Relaxed structures: Ti6BP2

Films of Ti6BP2 with (10-10) faces were cut to different thicknesses. Each has the bulk's composition, and bare surfaces. Indices refer to the conventional cell of the ordered crystal (P-62m). The in-plane lattice was held at the bulk's, and all atoms relaxed.

Ti6BP2 (P-62m), relaxed in PBEsol:
{"group": "P-62m", "cell": {"a": 6.521, "c": 3.327}, "sites": [["B", "1a", 0, 0, 0], ["P", "2d", "1/3", "2/3", 0.5], ["Ti", "3f", 0, 0.4055, 0], ["Ti", "3g", 0, 0.7584, 0.5]]}

The (10-10) surface of Ti6BP2 (P-62m), 5.6 Å film, relaxed in r2SCAN:
9
Lattice="6.5647 0 0 0 3.3675 0 0 0 17.5805" pbc="T T F"
Ti 4.737 0 6.735
P 0.009 1.684 6.973
Ti 2.468 1.684 7.339
Ti 0.631 0 8.79
B 3.153 0 8.79
Ti 4.764 1.684 8.79
Ti 2.468 1.684 10.241
P 0.009 1.684 10.607
Ti 4.737 0 10.845

The (10-10) surface of Ti6BP2 (P-62m), 5.6 Å film, relaxed in PBEsol:
9
Lattice="6.5215 0 0 0 3.3274 0 0 0 17.5805" pbc="T T F"
Ti 4.687 0 6.74
P 0.004 1.664 6.99
Ti 2.451 1.664 7.344
Ti 0.648 0 8.79
B 3.15 0 8.79
Ti 4.744 1.664 8.79
Ti 2.451 1.664 10.237
P 0.004 1.664 10.59
Ti 4.687 0 10.841

The (10-10) surface of Ti6BP2 (P-62m), 11.3 Å film, relaxed in r2SCAN:
18
Lattice="6.5647 0 0 0 3.3675 0 0 0 23.2282" pbc="T T F"
Ti 4.734 0 6.682
P 0.007 1.684 6.989
Ti 2.481 1.684 7.276
B 3.219 0 8.66
Ti 0.631 0 8.804
Ti 4.82 1.684 8.803
Ti 2.49 1.684 10.115
P 6.554 1.684 10.682
Ti 4.606 0 11.088
Ti 1.324 0 12.14
P 3.271 1.684 12.546
Ti 5.772 1.684 13.113
Ti 3.913 0 14.425
Ti 1.538 1.684 14.426
B 6.501 0 14.569
Ti 5.763 1.684 15.952
P 3.29 1.684 16.24
Ti 1.451 0 16.546

The (10-10) surface of Ti6BP2 (P-62m), 11.3 Å film, relaxed in PBEsol:
18
Lattice="6.5215 0 0 0 3.3274 0 0 0 23.2282" pbc="T T F"
Ti 4.681 0 6.715
P -0.001 1.664 7.018
Ti 2.457 1.664 7.302
B 3.202 0 8.673
Ti 0.635 0 8.821
Ti 4.795 1.664 8.821
Ti 2.477 1.664 10.127
P 6.517 1.664 10.687
Ti 4.584 0 11.098
Ti 1.323 0 12.13
P 3.256 1.664 12.541
Ti 5.737 1.664 13.102
Ti 3.895 0 14.408
Ti 1.534 1.664 14.407
B 6.463 0 14.555
Ti 5.718 1.664 15.926
P 3.26 1.664 16.21
Ti 1.421 0 16.514

The (10-10) surface of Ti6BP2 (P-62m), 16.9 Å film, relaxed in r2SCAN:
27
Lattice="6.5647 0 0 0 3.3675 0 0 0 28.876" pbc="T T F"
Ti 4.739 0 6.665
P 0.013 1.684 6.968
Ti 2.486 1.684 7.258
B 3.225 0 8.642
Ti 0.637 0 8.784
Ti 4.826 1.684 8.784
Ti 2.495 1.684 10.098
P 6.563 1.684 10.659
Ti 4.604 0 11.064
Ti 1.326 0 12.129
P 3.268 1.684 12.538
Ti 5.762 1.684 13.071
Ti 3.893 0 14.438
B 6.554 0 14.438
Ti 1.572 1.684 14.438
Ti 5.762 1.684 15.805
P 3.268 1.684 16.338
Ti 1.326 0 16.747
Ti 4.604 0 17.812
P 6.563 1.684 18.217
Ti 2.495 1.684 18.778
Ti 0.637 0 20.092
Ti 4.826 1.684 20.092
B 3.225 0 20.234
Ti 2.486 1.684 21.618
P 0.013 1.684 21.908
Ti 4.739 0 22.211

The (10-10) surface of Ti6BP2 (P-62m), 16.9 Å film, relaxed in PBEsol:
27
Lattice="6.5215 0 0 0 3.3274 0 0 0 28.876" pbc="T T F"
Ti 4.685 0 6.717
P 0.004 1.664 7.017
Ti 2.461 1.664 7.305
B 3.207 0 8.675
Ti 0.639 0 8.82
Ti 4.799 1.664 8.821
Ti 2.479 1.664 10.128
P 0.003 1.664 10.683
Ti 4.58 0 11.092
Ti 1.321 0 12.142
P 3.25 1.664 12.551
Ti 5.726 1.664 13.075
Ti 3.868 0 14.438
B 6.513 0 14.438
Ti 1.57 1.664 14.438
Ti 5.726 1.664 15.801
P 3.25 1.664 16.325
Ti 1.321 0 16.734
Ti 4.58 0 17.784
P 0.003 1.664 18.193
Ti 2.479 1.664 18.748
Ti 0.639 0 20.056
Ti 4.799 1.664 20.055
B 3.207 0 20.201
Ti 2.461 1.664 21.571
P 0.004 1.664 21.859
Ti 4.685 0 22.159

The (10-10) surface of Ti6BP2 (P-62m), 22.6 Å film, relaxed in r2SCAN:
36
Lattice="6.5647 0 0 0 3.3675 0 0 0 34.5238" pbc="T T F"
Ti 4.74 0 6.645
P 0.015 1.684 6.949
Ti 2.489 1.684 7.239
B 3.227 0 8.623
Ti 0.639 0 8.765
Ti 4.828 1.684 8.765
Ti 2.498 1.684 10.078
P 0.001 1.684 10.641
Ti 4.606 0 11.045
Ti 1.328 0 12.111
P 3.27 1.684 12.519
Ti 5.765 1.684 13.052
Ti 3.897 0 14.42
B 6.557 0 14.417
Ti 1.574 1.684 14.418
Ti 5.767 1.684 15.788
P 3.275 1.684 16.314
Ti 1.323 0 16.724
Ti 4.606 0 17.8
P 6.558 1.684 18.21
Ti 2.484 1.684 18.736
Ti 0.614 0 20.104
B 3.275 0 20.107
Ti 4.857 1.684 20.105
Ti 2.483 1.684 21.472
P 6.552 1.684 22.005
Ti 4.61 0 22.413
Ti 1.324 0 23.479
P 3.283 1.684 23.883
Ti 5.78 1.684 24.445
Ti 3.922 0 25.759
Ti 1.546 1.684 25.759
B 6.51 0 25.901
Ti 5.771 1.684 27.285
P 3.297 1.684 27.575
Ti 1.458 0 27.879

The (10-10) surface of Ti6BP2 (P-62m), 22.6 Å film, relaxed in PBEsol:
36
Lattice="6.5215 0 0 0 3.3274 0 0 0 34.5238" pbc="T T F"
Ti 4.686 0 6.715
P 0.005 1.664 7.016
Ti 2.463 1.664 7.305
B 3.21 0 8.676
Ti 0.641 0 8.819
Ti 4.801 1.664 8.82
Ti 2.481 1.664 10.128
P 0.004 1.664 10.683
Ti 4.581 0 11.091
Ti 1.322 0 12.143
P 3.251 1.664 12.549
Ti 5.727 1.664 13.074
Ti 3.871 0 14.438
B 6.516 0 14.436
Ti 1.571 1.664 14.436
Ti 5.729 1.664 15.802
P 3.257 1.664 16.319
Ti 1.318 0 16.73
Ti 4.579 0 17.794
P 6.517 1.664 18.204
Ti 2.468 1.664 18.721
Ti 0.61 0 20.086
B 3.255 0 20.088
Ti 4.832 1.664 20.087
Ti 2.467 1.664 21.45
P 6.511 1.664 21.974
Ti 4.583 0 22.381
Ti 1.32 0 23.433
P 3.265 1.664 23.841
Ti 5.741 1.664 24.396
Ti 3.901 0 25.705
Ti 1.54 1.664 25.704
B 6.47 0 25.848
Ti 5.723 1.664 27.219
P 3.266 1.664 27.508
Ti 1.426 0 27.808
